Relaxed structures: amorphous Sb20Ag15Ge15Se50

A learned potential made each cell by melting and quenching, and DFT then relaxed it at 0 K.

A cell of the glass, with its volume free (Ag15Ge15Sb19Se49), relaxed in r2SCAN+rVV10:
98
Lattice="13.8698 0 0 0 13.8698 0 0 0 13.8698" pbc="T T T"
Ge 3.424 0.931 0.321
Sb 8.064 10.524 0.269
Sb 12.19 11.159 0.388
Se 1.321 13.801 0.452
Ag 4.736 11.027 0.56
Sb 2.059 7.469 0.703
Se 2.177 10.071 0.94
Se 12.164 2.135 1.025
Ge 3.332 3.248 1.123
Se 5.378 13.552 1.139
Se 13.412 7.32 1.398
Se 7.077 7.496 1.391
Ag 7.056 2.092 1.473
Sb 11.415 4.574 1.551
Se 5.444 4.227 1.651
Ge 9.115 13.848 2.037
Se 1.185 4.095 2.254
Ge 12.938 9.473 2.392
Se 11.538 12.77 2.413
Se 9.042 4.109 2.591
Ge 13.856 1.871 2.923
Ag 3.853 9.803 3.034
Sb 8.514 6.559 3.338
Se 3.001 7.152 3.283
Se 8.17 11.773 3.332
Se 10.81 9.005 3.446
Se 2.807 12.304 3.843
Se 4.014 2.093 3.867
Sb 5.046 13.666 3.901
Ge 10.417 11.291 4.006
Ge 1.5 5.529 4.155
Se 0.411 10.039 4.253
Ag 6.424 2.872 4.396
Se 6.103 9.293 4.432
Se 12.315 3.159 4.634
Se 6.879 5.459 5.075
Sb 12.786 5.768 5.07
Se 8.398 1.395 5.16
Se 12.895 13.715 5.426
Ag 4.391 10.953 5.584
Sb 5.079 7.289 5.723
Ag 7.209 11.513 5.838
Ag 2.117 1.936 5.853
Se 2.821 4.428 5.862
Sb 1.494 13.232 6.067
Sb 12.83 9.549 6.403
Sb 11.192 11.945 6.495
Sb 9.273 3.393 6.557
Ge 13.343 2.184 6.798
Ag 7.044 0.15 6.991
Se 10.052 6.819 7.38
Ag 1.099 10.71 7.439
Se 4.44 0.827 7.488
Se 13.181 5.057 7.556
Se 1.908 7.811 7.589
Ge 1.675 5.496 7.655
Se 10.974 1.615 7.839
Se 8.838 10.281 7.778
Se 3.609 10.921 8.021
Se 6.038 7.366 8.226
Se 7.476 3.224 8.332
Ge 8.323 8.045 8.45
Sb 6.893 11.87 8.704
Ag 4.778 3.098 8.813
Ge 3.465 13.132 8.975
Se 1.306 0.364 9.12
Sb 13.236 12.459 9.455
Se 2.817 4.777 9.562
Ag 4.772 9.258 9.61
Se 11.824 9.266 9.608
Ge 11.034 6.887 9.683
Se 8.341 13.8 9.779
Ag 8.092 5.047 9.911
Ge 2.825 7.352 9.963
Sb 11.163 2.024 10.476
Se 13.478 3.045 10.585
Se 8.788 7.409 10.698
Se 1.069 10.861 10.707
Se 4.416 12.924 11.121
Ag 12.509 5.382 11.159
Se 5.769 2.848 11.356
Se 11.924 13.536 11.401
Sb 3.397 1.843 11.649
Se 0.782 7.039 11.579
Se 7.446 10.375 11.622
Sb 13.224 9.192 11.749
Sb 7.075 0.495 12.026
Se 5.168 6.723 12.253
Sb 5.158 9.399 12.264
Ge 8.437 4.375 12.382
Ag 2.386 11.97 12.711
Se 2.414 4.05 12.934
Ag 0.305 2.192 13.042
Se 10.578 5.456 13.129
Se 8.794 2.134 13.296
Se 9.113 12.852 13.623
Ge 6.634 5.612 13.808
Se 10.396 9.368 13.759

A cell of the glass, with its volume free (Ag15Ge15Sb21Se51), relaxed in r2SCAN+rVV10:
102
Lattice="13.9297 0 0 0 13.9297 0 0 0 13.9297" pbc="T T T"
Ag 1.914 10.409 0.02
Se 7.684 5.133 0.097
Se 1.049 5.947 0.204
Ge 6.851 7.358 0.303
Ag 3.58 6.486 0.488
Se 11.246 0.466 0.718
Se 3.805 0.593 0.702
Se 8.95 8.509 0.777
Ge 5.416 2.378 0.882
Se 11.315 4.457 1.456
Ag 4.027 9.303 1.526
Se 5.841 11.345 1.495
Se 7.591 1.658 1.757
Sb 8.385 10.873 1.78
Se 12.683 8.13 2.142
Se 5.391 7.179 2.182
Ge 12.31 2.158 2.31
Se 1.633 3.164 2.311
Sb 13.778 5.775 2.582
Ge 2.448 0.825 2.756
Se 2.211 10.659 2.835
Sb 4.51 3.963 2.916
Ag 0.648 12.922 2.933
Sb 10.133 13.464 2.87
Ag 10.298 8.351 3.308
Se 12.169 11.802 3.318
Sb 9.907 5.572 3.361
Sb 7.484 3.719 3.478
Sb 5.18 12.509 3.921
Se 10.569 1.765 4.082
Se 1.89 6.931 4.067
Se 8.109 9.705 4.083
Se 4.177 1.75 4.25
Ag 4.109 8.532 4.271
Sb 0.624 9.193 4.322
Se 7.453 13.377 4.875
Se 11.526 5.097 5.228
Se 4.967 10.605 5.603
Se 0.489 2.65 5.731
Se 7.231 5.955 5.717
Ge 8.736 11.435 5.696
Se 11.358 8.737 5.75
Sb 11.516 11.317 5.942
Se 1.055 12.836 5.887
Se 3.927 4.551 6.311
Ag 11.853 2.302 6.435
Sb 7.079 3.422 6.365
Sb 4.876 6.935 6.559
Se 1.812 9.122 6.877
Sb 1.245 4.862 7.005
Se 10.337 0.15 7.335
Ge 1.161 0.902 7.315
Ag 10.542 6.497 7.318
Se 3.568 0.694 7.53
Se 9.368 3.595 7.599
Ag 13.331 8.562 7.605
Sb 2.657 11.518 7.561
Sb 7.004 11.133 7.783
Se 6.745 8.602 8.34
Se 13.032 6.145 8.615
Se 6.736 0.657 8.746
Ge 8.626 7.034 8.945
Ag 11.306 12.371 8.955
Sb 4.298 2.654 9.064
Sb 9.265 1.497 9.219
Se 3.539 7.051 9.231
Se 12.3 2.627 9.325
Se 1.781 3.619 9.313
Se 11.692 9.878 9.275
Se 0.847 12.21 9.391
Se 6.963 5.26 9.463
Ge 0.474 1.382 9.774
Se 8.561 11.598 10.005
Ge 2.962 9.337 10.218
Sb 13.917 10.024 10.568
Ge 6.775 13.062 10.629
Ge 5.392 6.524 10.712
Se 4.794 11.769 10.678
Sb 0.135 6.013 10.983
Se 12.092 13.667 11.159
Se 8.827 7.753 11.316
Se 3.871 1.504 11.359
Ge 12.488 3.831 11.403
Ag 2.458 12.919 11.411
Ag 10.217 10.002 11.616
Se 10.107 3.97 11.769
Sb 6.321 8.716 11.94
Se 12.391 7.706 12.095
Ag 9.76 13.908 12.067
Sb 5.974 2.923 12.246
Se 4.259 5.02 12.189
Ge 13.107 11.935 12.374
Se 3.405 8.741 12.568
Se 7.324 0.075 12.711
Se 13.421 2.358 13.087
Ge 9.913 6.034 13.193
Ag 4.532 12.199 13.269
Se 0.997 12.818 13.625
Sb 1.796 3.422 13.658
Se 11.585 10.703 13.75
Ag 9.496 2.373 13.836
Ge 13.51 9.031 13.894

A cell of the glass, with its volume free (Ag15Ge15Sb19Se49), relaxed in r2SCAN+rVV10:
98
Lattice="13.7427 0 0 0 13.7427 0 0 0 13.7427" pbc="T T T"
Se 9.412 1.068 0.001
Ge 1.968 9.733 0.062
Se 5.729 1.386 0.168
Se 10.627 11.261 0.319
Se 5.569 9.051 0.439
Se 9.095 7.449 0.729
Sb 8.112 11.852 0.815
Se 10.973 4.486 1.026
Se 1.919 1.244 1.076
Ge 12.769 2.951 1.068
Se 13.687 8.71 1.316
Ge 7.712 9.279 1.496
Ag 3.044 4.405 1.722
Sb 3.941 13.177 1.688
Ge 13.427 11.163 1.856
Se 12.47 0.873 2.223
Se 2.254 11.111 2.257
Se 0.523 4.098 2.519
Sb 9.9 1.327 2.569
Se 3.293 6.841 2.849
Ag 4.311 9.353 2.816
Sb 5.958 6.063 2.867
Sb 12.439 5.935 2.959
Se 5.843 11.579 3.315
Se 6.677 1.169 3.403
Se 8.315 4.488 3.363
Se 9.84 12.598 3.564
Ge 7.468 8.338 3.791
Se 3.506 2.836 4.019
Se 9.902 7.822 4.098
Se 12.947 10.766 4.53
Se 1.742 13.596 4.761
Ge 7.198 2.952 4.917
Ge 5.068 4.417 4.854
Sb 7.538 12.916 4.901
Ag 4.137 12.67 4.994
Se 11.578 4.551 5.062
Ge 9.534 5.672 5.053
Ge 2.696 7.175 5.149
Se 0.437 6.6 5.393
Se 3.67 9.283 5.512
Ag 1.693 10.922 5.498
Sb 12.169 13.048 5.549
Se 7.296 9.564 5.805
Ge 2.307 1.828 5.95
Se 8.928 1.839 6.136
Ag 12.904 8.762 6.144
Ag 10.035 9.401 6.338
Se 0.372 3.088 6.592
Se 4.029 5.681 6.613
Ag 6.215 7.217 6.894
Se 10.282 11.976 7.073
Se 5.422 0.004 7.174
Se 8.594 5.916 7.192
Ag 9.675 3.523 7.932
Ag 6.659 4.319 7.935
Sb 5.063 10.925 7.91
Se 13.556 13.16 7.915
Sb 3.99 1.99 7.968
Ag 7.508 1.456 8.288
Sb 1.17 10.096 8.315
Se 11.68 8.203 8.387
Sb 13.71 6.296 8.802
Se 2.142 7.801 8.956
Se 7.325 11.699 8.984
Sb 0.086 2.366 9.077
Sb 8.169 9.202 9.089
Ge 11.732 12.05 9.05
Ag 2.379 0.14 9.197
Se 5.653 8.463 9.225
Se 11.734 3.844 9.369
Se 3.061 11.387 9.708
Se 1.89 4.328 9.911
Ge 12.65 9.902 9.869
Se 5.422 4.48 10.228
Se 10.531 13.494 10.495
Se 8.098 1.751 10.771
Se 9.116 5.673 10.826
Ag 3.807 2.248 10.86
Ge 7.464 3.985 11.296
Ag 5.318 7.021 11.368
Sb 5.86 0.283 11.544
Se 13.146 6.677 11.464
Se 8.818 9.509 11.552
Ag 11.29 4.622 12.015
Sb 6.641 10.92 12.206
Sb 1.948 0.599 12.29
Sb 1.359 5.145 12.38
Se 13.2 2.512 12.522
Sb 12.151 9.297 12.539
Se 0.231 11.182 12.505
Ge 7.654 6.846 12.575
Se 3.082 7.028 12.769
Se 3.694 12.34 12.902
Sb 11.606 13.528 12.94
Ge 3.685 2.709 13.547
Se 7.29 4.449 13.609
Ag 4.85 5.318 13.626

A cell of the glass, with its volume free (Ag15Ge15Sb21Se51), relaxed in r2SCAN+rVV10:
102
Lattice="14.0298 0 0 0 14.0298 0 0 0 14.0298" pbc="T T T"
Ge 0.43 11.767 0.218
Ag 3.714 12.462 0.319
Sb 2.246 8.523 0.604
Sb 2.663 4.482 0.745
Ge 6.976 13.243 0.859
Se 9.939 5.062 1.004
Se 12.575 12.961 1.07
Se 6.135 4.397 1.179
Se 0.194 5.184 1.528
Se 11.38 9.726 1.668
Se 1.789 11.323 2.062
Se 5.586 11.76 2.074
Ag 8.642 9.856 2.232
Sb 6.623 6.71 2.256
Se 8.509 0.085 2.474
Se 11.882 2.106 2.473
Se 4.023 7.03 2.464
Se 1.638 1.857 2.616
Sb 9.553 3.304 3.032
Sb 11.779 7.581 3.026
Ag 0.691 13.532 3.227
Ag 13.091 11.214 3.393
Sb 13.837 3.542 3.529
Ag 4.349 13.549 3.473
Se 5.294 1.942 3.628
Ge 8.249 11.976 3.635
Ag 11.941 13.986 4.022
Se 13.792 8.746 4.248
Se 7.154 5.158 4.368
Se 9.632 8.357 4.358
Se 6.174 9.148 4.535
Se 2.692 4.696 4.791
Se 10.867 4.708 4.838
Sb 3.682 8.461 4.786
Sb 3.154 2.013 4.919
Se 10.376 12.085 4.98
Se 2.661 12.243 5.236
Se 6.484 12.62 5.424
Ag 6.738 1.308 5.732
Sb 8.985 6.313 5.817
Sb 0.056 12.404 5.767
Se 13.846 0.991 5.947
Se 9.374 1.65 5.876
Sb 4.393 5.982 6.333
Se 13.084 6.111 6.758
Ge 9.686 13.508 6.752
Sb 0.026 8.529 6.989
Ge 6.331 8.559 6.987
Se 11.73 9.572 7.345
Ag 10.592 3.408 7.369
Sb 1.135 4.353 7.418
Se 4.047 9.487 7.566
Sb 3.711 12.082 7.672
Se 6.106 3.058 7.759
Sb 7.368 12.718 7.824
Se 8.075 10.156 7.97
Sb 12.584 1.547 8.245
Se 11.545 13.198 8.219
Se 2.678 6.169 8.336
Se 2.771 2.068 8.378
Se 1.377 11.833 8.78
Ge 11.926 5.068 8.868
Sb 8.255 3.919 8.993
Ag 1.057 0.348 9.197
Ge 12.17 9.977 9.701
Sb 4.906 1.889 9.779
Se 13.951 4.096 9.809
Se 5.509 7.456 9.84
Se 14.003 8.236 9.911
Se 8.476 1.472 9.994
Se 5.184 11.176 10.45
Ge 12.07 6.887 10.563
Ge 6.622 5.513 10.678
Se 10.362 8.557 10.727
Sb 7.435 9.762 10.672
Ag 11.555 12.118 10.898
Ag 1.403 10.577 10.972
Se 8.625 12.169 11.049
Sb 13.01 0.444 11.094
Ge 3.693 9.232 11.129
Ge 10.566 1.693 11.313
Se 10.507 4.079 11.346
Se 5.021 3.887 11.498
Ag 0.829 5.528 11.806
Ag 5.438 13.07 12.078
Ag 7.197 2.062 12.27
Se 7.847 6.364 12.504
Se 2.013 3.011 12.618
Se 12.598 6.521 12.883
Se 1.622 13.392 12.907
Se 2.908 6.471 13.035
Se 0.135 9.762 13.047
Ag 10.659 9.018 13.3
Ge 10.897 12.703 13.287
Se 9.943 0.955 13.495
Ge 11.882 4.193 13.473
Se 4.181 9.791 13.474
Ge 8.539 11.851 13.514
Sb 0.152 1.504 13.599
Ge 7.983 4.18 13.602
Se 7.898 9.591 13.711
Se 5.534 0.813 13.87

A cell of the glass, with its volume free (Ag15Ge15Sb19Se49), relaxed in r2SCAN+rVV10:
98
Lattice="13.8149 0 0 0 13.8149 0 0 0 13.8149" pbc="T T T"
Se 13.535 2.219 0.284
Se 11.408 8.582 0.301
Se 3.032 13.516 0.311
Se 1.524 7.562 0.589
Sb 8.023 6.268 0.694
Ag 7.195 10.59 0.992
Se 0.162 11.456 0.984
Se 4.753 7.396 1.382
Se 12.418 5.564 1.578
Sb 10.987 12.036 1.658
Ag 6.674 2.045 1.817
Se 2.438 4.511 2.01
Se 8.671 8.541 1.992
Se 8.439 12.708 2.114
Se 10.758 2.53 2.572
Sb 0.044 3.611 2.56
Ge 3.383 13.214 2.612
Se 3.387 10.818 2.883
Sb 6.32 8.539 3.158
Se 5.502 0.146 3.376
Sb 11.82 0.337 3.445
Ge 8.46 2.875 3.432
Sb 0.718 11.036 3.497
Ge 11.994 7.206 3.56
Se 0.532 8.243 3.556
Se 5.516 4.208 3.741
Se 11.213 10.811 3.943
Se 1.557 0.166 3.95
Se 9.061 5.254 3.962
Ge 3.302 4.908 4.184
Ag 5.284 11.444 4.76
Sb 6.822 6.206 4.905
Se 13.293 5.486 5.038
Se 3.441 7.152 5.084
Ag 4.665 1.787 5.156
Sb 9.949 12.891 5.188
Se 8.374 1.764 5.592
Se 2.386 3.397 5.786
Se 7.001 9.575 5.815
Ag 3.053 13.253 5.926
Sb 0.687 7.944 6.202
Se 2.04 10.312 6.268
Se 11.765 8.626 6.446
Sb 11.547 4.304 6.546
Ag 0.512 0.176 6.833
Ge 7.517 3.655 6.96
Se 11.742 13.309 7.045
Se 5.121 12.546 7.236
Ge 3.804 4.14 7.646
Sb 4.518 6.734 7.566
Se 5.428 2.342 7.684
Ge 11.025 6.713 7.68
Sb 8.613 9.778 7.781
Sb 4.238 10.203 7.974
Se 8.72 7.128 8.202
Sb 0.607 11.664 8.357
Ag 11.061 1.453 8.511
Se 1.716 1.707 8.714
Ag 12.467 9.88 8.692
Ge 13.182 4.433 8.77
Se 2.325 7.043 8.908
Se 9.088 3.279 9.004
Ag 3.536 13.732 9.049
Se 8.425 13.495 9.111
Ge 1.865 4.549 9.194
Ag 10.968 12.378 9.534
Se 12.344 6.521 9.667
Se 6.725 9.92 9.669
Se 2.68 11.143 9.867
Se 5.859 5.15 10.083
Se 12.341 2.806 10.405
Se 10.547 9.834 10.405
Ge 8.027 1.682 10.486
Ag 8.538 5.571 10.51
Ge 7.226 12.055 10.612
Ge 0.432 1.332 10.661
Se 13.442 12.928 10.728
Sb 5.43 2.649 10.916
Se 5.21 13.07 11.184
Se 0.182 9.259 11.458
Se 1.99 4.776 11.582
Se 4.029 8.529 11.63
Ge 4.862 6.17 12.284
Se 9.463 1.3 12.431
Se 7.126 7.595 12.451
Sb 11.916 10.558 12.497
Se 8.523 11.581 12.543
Sb 1.925 2.342 12.697
Se 9.878 5.522 12.775
Sb 13.198 7.003 13.06
Ag 8.263 3.494 13.32
Sb 1.954 9.854 13.319
Se 5.684 3.351 13.454
Ge 5.44 9.06 13.549
Ag 5.395 0.651 13.554
Ag 4.806 11.566 13.623
Ag 11.093 3.329 13.732
Ge 7.765 13.604 13.73

A cell of the glass, with its volume free (Ag15Ge15Sb21Se51), relaxed in r2SCAN+rVV10:
102
Lattice="13.9364 0 0 0 13.9364 0 0 0 13.9364" pbc="T T T"
Se 12.791 4.861 0.028
Ag 0.669 2.918 0.051
Se 1.819 0.557 0.35
Se 5.127 8.811 0.263
Ge 9.69 10.075 0.417
Ag 4.486 0.398 0.53
Sb 5.23 6.151 0.596
Sb 1.437 7.931 0.56
Se 5.471 3.211 0.731
Sb 10.784 3.164 0.677
Se 8.57 1.1 0.954
Ge 7.3 9.479 1.125
Se 6.726 11.84 1.064
Se 13.725 9.814 1.308
Ag 0.887 12.213 1.273
Se 8.742 6.105 1.837
Ge 12.604 13.415 1.891
Se 2.202 4.42 2.066
Sb 13.848 5.889 2.137
Se 3.227 11.198 2.088
Se 12.349 1.867 2.466
Ag 7.374 3.724 2.562
Se 10.371 10.053 2.813
Se 5.469 0.252 3.015
Ge 11.317 7.777 3.055
Ag 4.41 8.931 3.12
Ag 4.414 5.988 3.182
Se 6.912 9.427 3.617
Sb 1.902 2.425 3.682
Sb 3.171 13.181 3.724
Se 2.241 7.679 3.793
Ag 9.889 4.551 3.944
Sb 4.897 2.733 4.052
Ag 11.569 12.139 4.113
Se 8.962 13.067 4.09
Sb 7.163 6.927 4.198
Ag 10.789 1.013 4.45
Sb 1.25 9.984 4.545
Se 8.462 2.528 4.679
Se 12.685 8.722 4.99
Se 9.784 6.947 5.051
Se 13.92 12.853 5.181
Sb 12.344 4.511 5.392
Se 3.846 11.338 5.464
Se 4.268 5.158 5.646
Sb 7.142 12.619 5.765
Se 0.9 3.581 5.859
Ge 5.694 1.109 6.095
Ge 1.983 5.88 6.179
Ge 13.4 6.837 6.326
Sb 7.526 4.201 6.482
Se 3.374 0.889 6.802
Ge 6.469 7.834 6.837
Se 11.18 11.205 6.933
Se 11.526 1.18 7.041
Ge 13.51 11.601 7.127
Se 4.249 8.758 7.297
Se 1.029 9.68 7.262
Se 8.429 9.267 7.367
Sb 2.81 12.407 7.651
Ag 9.963 7.144 7.887
Se 6.495 2.388 8.05
Sb 11.822 3.506 8.1
Ag 4.143 3.603 8.22
Se 8.022 13.038 8.286
Se 9.374 4.541 8.362
Se 12.593 7.013 8.543
Se 2.334 5.496 8.632
Se 6.39 6.298 8.72
Ge 4.142 7.063 8.941
Sb 10.873 13.129 8.91
Ag 11.616 9.357 8.954
Ge 8.109 10.783 9.225
Se 13.652 12.394 9.39
Sb 4.695 12.581 9.974
Se 2.587 1.126 10.195
Ag 0.552 10.105 10.426
Se 6.16 10.397 10.438
Se 10.051 10.783 10.591
Ag 8.334 3.301 10.696
Se 5.326 4.135 10.879
Se 9.714 0.989 11.037
Se 3.948 7.936 11.13
Sb 10.228 7.305 11.297
Se 13.39 2.025 11.451
Se 2.936 11.45 11.522
Se 10.345 4.776 11.722
Sb 0.985 13.74 11.822
Se 7.781 7.76 11.996
Se 0.329 7.986 12.021
Se 1.989 4.689 12.103
Sb 3.59 2.575 12.213
Ge 4.08 5.817 12.167
Se 6.082 0.33 12.324
Ge 11.429 1.425 12.628
Ge 12.716 9.743 12.882
Ge 7.304 2.422 13.129
Sb 8.3 13.021 13.188
Sb 7.778 5.555 13.379
Ag 4.444 11.565 13.619
Se 11.669 13.15 13.614
Se 11.04 8.035 13.772
